Relaxed structures from a DFT study of an adlayer of CN on Ir(211)

They can include metastable forms and reference structures, such as a clean host or a free molecule. Learned potentials proposed many of the starting structures, and made any amorphous part.

A slab (C16Ir72N16), relaxed in rev-vdW-DF2 with the first 36 atoms held:
104
Lattice="10.5678 0 0 -2.1136 10.3543 0 0 0 25" pbc="T T F"
Ir 9.511 0.863 6
Ir 7.397 2.589 6
Ir 5.284 4.314 6
Ir 3.17 6.04 6
Ir 1.057 7.766 6
Ir -1.057 9.492 6
Ir 3.523 0 6.788
Ir 1.409 1.726 6.788
Ir -0.705 3.451 6.788
Ir 7.75 5.177 6.788
Ir 5.636 6.903 6.788
Ir 3.523 8.629 6.788
Ir 5.988 0.863 7.575
Ir 3.875 2.589 7.575
Ir 1.761 4.314 7.575
Ir -0.352 6.04 7.575
Ir 8.102 7.766 7.575
Ir 5.988 9.492 7.575
Ir 0 0 8.363
Ir 8.454 1.726 8.363
Ir 6.341 3.451 8.363
Ir 4.227 5.177 8.363
Ir 2.114 6.903 8.363
Ir 0 8.629 8.363
Ir 2.466 0.863 9.151
Ir 0.352 2.589 9.151
Ir 8.806 4.314 9.151
Ir 6.693 6.04 9.151
Ir 4.579 7.766 9.151
Ir 2.466 9.492 9.151
Ir 7.045 0 9.938
Ir 4.932 1.726 9.938
Ir 2.818 3.451 9.938
Ir 0.705 5.177 9.938
Ir -1.409 6.903 9.938
Ir 7.045 8.629 9.938
Ir 9.493 0.871 10.702
Ir 7.39 2.594 10.683
Ir 5.29 4.309 10.681
Ir 3.152 6.048 10.703
Ir 1.05 7.771 10.683
Ir -1.051 9.486 10.681
Ir 1.397 1.7 11.498
Ir 9.839 3.454 11.526
Ir 7.742 5.173 11.535
Ir 5.624 6.877 11.497
Ir 3.498 8.632 11.526
Ir 1.401 10.35 11.535
Ir 1.757 4.298 12.242
Ir 5.984 9.476 12.242
Ir 5.953 0.874 12.264
Ir 3.857 2.594 12.278
Ir -0.388 6.05 12.263
Ir 8.084 7.771 12.278
Ir 10.482 0.055 12.988
Ir 4.141 5.232 12.988
Ir 8.419 1.686 13.074
Ir 6.35 3.348 13.148
Ir 2.078 6.862 13.075
Ir 0.01 8.524 13.148
Ir 0.358 2.607 13.801
Ir 4.586 7.784 13.801
Ir 8.831 4.308 13.913
Ir 2.49 9.485 13.913
Ir 2.562 0.925 14.069
Ir 6.789 6.102 14.069
C 5.515 4.589 14.454
C -0.825 9.766 14.454
N 7.216 1.059 14.65
C 6.179 1.889 14.609
Ir 2.836 3.506 14.632
C -0.16 7.067 14.611
Ir 7.063 8.683 14.632
N 0.876 6.237 14.652
N 4.419 4.641 15.111
N -1.922 9.818 15.111
C 0.081 2.295 15.717
C 8.212 3.664 15.652
Ir 0.558 4.5 15.663
C 4.309 7.472 15.717
C 1.872 8.843 15.652
Ir 4.784 9.677 15.662
Ir 4.616 1.645 15.781
Ir 8.844 6.824 15.782
C 2.542 0.951 16.038
C 6.771 6.127 16.039
C 2.377 4.126 16.547
C 6.603 9.304 16.547
N 7.813 3.186 16.647
N 1.473 8.366 16.648
N 0.047 2.467 16.894
N 4.272 7.644 16.894
C 5.687 0.595 16.965
C -0.655 5.771 16.965
C 5.021 3.013 17.104
C -1.318 8.192 17.105
N 2.704 1.024 17.213
N 6.932 6.201 17.213
N 2.741 4.396 17.654
N 6.965 9.574 17.654
N 6.365 0.023 17.771
N 0.023 5.198 17.769
N 5.178 3.822 17.943
N -1.165 9.001 17.944

A slab (C18Ir72N18), relaxed in rev-vdW-DF2 with the first 36 atoms held:
108
Lattice="10.5678 0 0 -2.1136 10.3543 0 0 0 25" pbc="T T F"
Ir 9.511 0.863 6
Ir 7.397 2.589 6
Ir 5.284 4.314 6
Ir 3.17 6.04 6
Ir 1.057 7.766 6
Ir -1.057 9.492 6
Ir 3.523 0 6.788
Ir 1.409 1.726 6.788
Ir -0.705 3.451 6.788
Ir 7.75 5.177 6.788
Ir 5.636 6.903 6.788
Ir 3.523 8.629 6.788
Ir 5.988 0.863 7.575
Ir 3.875 2.589 7.575
Ir 1.761 4.314 7.575
Ir -0.352 6.04 7.575
Ir 8.102 7.766 7.575
Ir 5.988 9.492 7.575
Ir 0 0 8.363
Ir 8.454 1.726 8.363
Ir 6.341 3.451 8.363
Ir 4.227 5.177 8.363
Ir 2.114 6.903 8.363
Ir 0 8.629 8.363
Ir 2.466 0.863 9.151
Ir 0.352 2.589 9.151
Ir 8.806 4.314 9.151
Ir 6.693 6.04 9.151
Ir 4.579 7.766 9.151
Ir 2.466 9.492 9.151
Ir 7.045 0 9.938
Ir 4.932 1.726 9.938
Ir 2.818 3.451 9.938
Ir 0.705 5.177 9.938
Ir -1.409 6.903 9.938
Ir 7.045 8.629 9.938
Ir 9.516 0.861 10.682
Ir 7.392 2.568 10.705
Ir 5.288 4.312 10.682
Ir 3.165 6.019 10.705
Ir 1.061 7.764 10.682
Ir -1.062 9.471 10.705
Ir 1.41 1.708 11.506
Ir 9.85 3.423 11.507
Ir 7.75 5.159 11.506
Ir 5.623 6.875 11.507
Ir 3.523 8.611 11.506
Ir 1.396 10.326 11.507
Ir 5.975 0.839 12.243
Ir 1.748 4.29 12.244
Ir 8.089 7.741 12.243
Ir 3.878 2.555 12.285
Ir -0.349 6.006 12.285
Ir 5.991 9.458 12.285
Ir 8.424 1.708 13.055
Ir 6.305 3.42 13.072
Ir 4.197 5.159 13.054
Ir 2.078 6.872 13.072
Ir -0.03 8.611 13.054
Ir 8.418 10.323 13.072
Ir 2.447 0.815 13.826
Ir 0.385 2.584 13.834
Ir 8.787 4.267 13.827
Ir 6.726 6.035 13.833
Ir 4.56 7.718 13.827
Ir 2.499 9.487 13.833
C 4.792 2.9 14.329
C 0.565 6.351 14.329
C 6.906 9.802 14.33
N 8.097 0.377 14.589
N 3.869 3.828 14.589
N -0.358 7.279 14.588
C 8.249 3.266 15.4
C 4.022 6.718 15.4
C -0.205 10.169 15.4
Ir 4.679 1.329 15.513
Ir 0.452 4.781 15.514
Ir 6.792 8.232 15.514
C 0.344 2.311 15.767
Ir 2.441 3.09 15.776
C 6.685 5.764 15.767
Ir 8.783 6.542 15.777
C 2.458 9.216 15.767
Ir 4.556 9.993 15.777
N 8.132 2.592 16.352
N 3.904 6.043 16.352
N -0.324 9.493 16.351
C 5.512 2.583 16.781
C 1.285 6.035 16.782
C 7.625 9.485 16.783
C 3.346 1.524 17.034
N 0.576 2.336 16.951
C -0.878 4.972 17.036
N 6.917 5.789 16.951
C 5.459 8.426 17.035
N 2.69 9.242 16.951
C 7.051 0.468 17.503
C 2.823 3.918 17.503
C -1.404 7.369 17.503
N 5.772 3.418 17.564
N 1.545 6.87 17.564
N 7.885 10.32 17.565
N 3.097 1.069 18.1
N 9.438 4.522 18.103
N 5.211 7.972 18.101
N 7.187 0.822 18.616
N 2.958 4.274 18.615
N -1.268 7.724 18.616

A slab (C18Ir72N18), relaxed in rev-vdW-DF2 with the first 36 atoms held:
108
Lattice="10.5678 0 0 -2.1136 10.3543 0 0 0 25" pbc="T T F"
Ir 9.511 0.863 6
Ir 7.397 2.589 6
Ir 5.284 4.314 6
Ir 3.17 6.04 6
Ir 1.057 7.766 6
Ir -1.057 9.492 6
Ir 3.523 0 6.788
Ir 1.409 1.726 6.788
Ir -0.705 3.451 6.788
Ir 7.75 5.177 6.788
Ir 5.636 6.903 6.788
Ir 3.523 8.629 6.788
Ir 5.988 0.863 7.575
Ir 3.875 2.589 7.575
Ir 1.761 4.314 7.575
Ir -0.352 6.04 7.575
Ir 8.102 7.766 7.575
Ir 5.988 9.492 7.575
Ir 0 0 8.363
Ir 8.454 1.726 8.363
Ir 6.341 3.451 8.363
Ir 4.227 5.177 8.363
Ir 2.114 6.903 8.363
Ir 0 8.629 8.363
Ir 2.466 0.863 9.151
Ir 0.352 2.589 9.151
Ir 8.806 4.314 9.151
Ir 6.693 6.04 9.151
Ir 4.579 7.766 9.151
Ir 2.466 9.492 9.151
Ir 7.045 0 9.938
Ir 4.932 1.726 9.938
Ir 2.818 3.451 9.938
Ir 0.705 5.177 9.938
Ir -1.409 6.903 9.938
Ir 7.045 8.629 9.938
Ir 9.5 0.883 10.642
Ir 7.399 2.59 10.639
Ir 5.306 4.308 10.642
Ir 3.159 6.061 10.642
Ir 1.058 7.767 10.639
Ir -1.034 9.485 10.642
Ir 3.534 0.004 11.533
Ir 1.408 1.724 11.508
Ir -0.703 3.463 11.533
Ir 7.761 5.181 11.533
Ir 5.635 6.902 11.508
Ir 3.525 8.64 11.533
Ir 5.967 0.836 12.306
Ir 3.828 2.552 12.322
Ir 1.734 4.261 12.322
Ir -0.374 6.013 12.305
Ir 8.056 7.728 12.322
Ir 5.962 9.438 12.322
Ir 8.487 1.657 12.959
Ir 6.267 3.47 12.959
Ir 4.217 5.165 12.993
Ir 2.147 6.834 12.959
Ir -0.074 8.647 12.959
Ir 8.445 10.342 12.993
Ir 2.521 0.924 14.169
Ir 0.401 2.655 14.169
Ir 8.953 4.494 14.211
Ir 6.748 6.101 14.169
Ir 4.629 7.832 14.169
Ir 2.612 9.67 14.21
N 7.66 2.91 14.351
N 1.319 8.086 14.353
C 9.71 1.08 14.485
C 5.457 4.553 14.485
C 3.369 6.257 14.486
C -0.884 9.73 14.486
Ir 2.91 3.565 14.946
Ir 7.138 8.741 14.946
Ir 7.149 0.117 15.125
Ir 5.026 1.85 15.125
C 6.96 2.053 15.057
Ir 0.807 5.293 15.129
Ir -1.316 7.027 15.129
C 0.618 7.229 15.058
N 9.16 0.416 15.468
N 4.917 3.881 15.468
N 2.819 5.594 15.469
N -1.423 9.058 15.469
C 2.382 0.732 16.104
C 0.242 2.479 16.104
C 8.725 4.213 16.132
C 6.609 5.909 16.104
C 4.47 7.657 16.104
C 2.385 9.391 16.132
C 2.808 3.44 16.898
C 7.037 8.617 16.898
C 7.092 0.047 17.068
C 4.969 1.781 17.068
C 0.75 5.224 17.072
C -1.371 6.957 17.072
N 0.08 2.26 17.25
N 8.432 3.853 17.214
N 2.095 9.034 17.215
N 2.202 0.529 17.25
N 6.428 5.705 17.25
N 4.309 7.44 17.25
N 2.877 3.525 18.073
N 7.107 8.701 18.073
N 7.122 0.114 18.247
N 5.028 1.823 18.247
N 0.776 5.289 18.251
N -1.313 6.995 18.251

A slab (C18Ir72N18), relaxed in rev-vdW-DF2 with the first 36 atoms held:
108
Lattice="10.5678 0 0 -2.1136 10.3543 0 0 0 25" pbc="T T F"
Ir 9.511 0.863 6
Ir 7.397 2.589 6
Ir 5.284 4.314 6
Ir 3.17 6.04 6
Ir 1.057 7.766 6
Ir -1.057 9.492 6
Ir 3.523 0 6.788
Ir 1.409 1.726 6.788
Ir -0.705 3.451 6.788
Ir 7.75 5.177 6.788
Ir 5.636 6.903 6.788
Ir 3.523 8.629 6.788
Ir 5.988 0.863 7.575
Ir 3.875 2.589 7.575
Ir 1.761 4.314 7.575
Ir -0.352 6.04 7.575
Ir 8.102 7.766 7.575
Ir 5.988 9.492 7.575
Ir 0 0 8.363
Ir 8.454 1.726 8.363
Ir 6.341 3.451 8.363
Ir 4.227 5.177 8.363
Ir 2.114 6.903 8.363
Ir 0 8.629 8.363
Ir 2.466 0.863 9.151
Ir 0.352 2.589 9.151
Ir 8.806 4.314 9.151
Ir 6.693 6.04 9.151
Ir 4.579 7.766 9.151
Ir 2.466 9.492 9.151
Ir 7.045 0 9.938
Ir 4.932 1.726 9.938
Ir 2.818 3.451 9.938
Ir 0.705 5.177 9.938
Ir -1.409 6.903 9.938
Ir 7.045 8.629 9.938
Ir 9.514 0.863 10.686
Ir 7.387 2.578 10.68
Ir 5.287 4.308 10.677
Ir 3.166 6.019 10.709
Ir 1.062 7.764 10.679
Ir -1.057 9.478 10.686
Ir 1.413 1.709 11.549
Ir -0.701 3.448 11.503
Ir 7.756 5.168 11.505
Ir 5.63 6.868 11.488
Ir 3.52 8.611 11.485
Ir 1.401 10.329 11.51
Ir 5.975 0.836 12.249
Ir 3.87 2.579 12.255
Ir 1.754 4.286 12.279
Ir -0.347 6.027 12.288
Ir 8.074 7.795 12.294
Ir 5.966 9.459 12.293
Ir 8.32 1.73 12.973
Ir -0.025 8.646 13.041
Ir 6.315 3.436 13.06
Ir 4.209 5.156 13.067
Ir 2.076 6.885 13.076
Ir 8.454 10.294 13.101
Ir 8.808 4.304 13.845
Ir 6.717 6.031 13.834
Ir 4.553 7.71 13.779
Ir 2.55 9.497 13.833
Ir 2.546 0.824 13.878
Ir 0.451 2.574 14.034
C 0.567 6.421 14.348
C 9.632 1.141 14.444
C 4.985 3.018 14.506
N -0.394 7.327 14.566
N 4.058 3.93 14.705
Ir 6.99 8.583 14.724
N 8.425 1.024 14.91
C 4.102 6.853 15.446
C 8.371 3.508 15.543
C 0.22 10.08 15.471
Ir 4.903 1.407 15.618
Ir 0.569 4.898 15.576
Ir 8.7 6.65 15.717
C 2.855 9.383 15.745
C 6.673 5.68 15.754
Ir 4.963 10.305 15.804
Ir 2.63 3.279 15.923
C 0.569 2.636 15.97
C 8.048 9.662 15.986
N 0.265 9.3 16.351
N 4.014 6.287 16.47
C 6.094 8.437 16.511
N 8.304 2.953 16.578
N 10.489 0.08 16.807
C 1.406 6.198 16.785
N 6.934 5.678 16.918
N 3.211 9.505 16.901
C 5.684 2.522 17.027
C -0.833 5.34 17.035
C 3.412 1.635 17.059
N 0.723 2.793 17.165
C 8.92 7.62 17.397
N 1.693 7.053 17.536
C 7.575 0.511 17.584
C 3.131 4.094 17.61
N 5.86 8.153 17.637
N 5.963 3.229 17.921
N 3.113 1.139 18.094
N -0.954 4.958 18.157
N -1.568 8.065 18.482
N 7.86 0.772 18.693
N 3.316 4.456 18.715
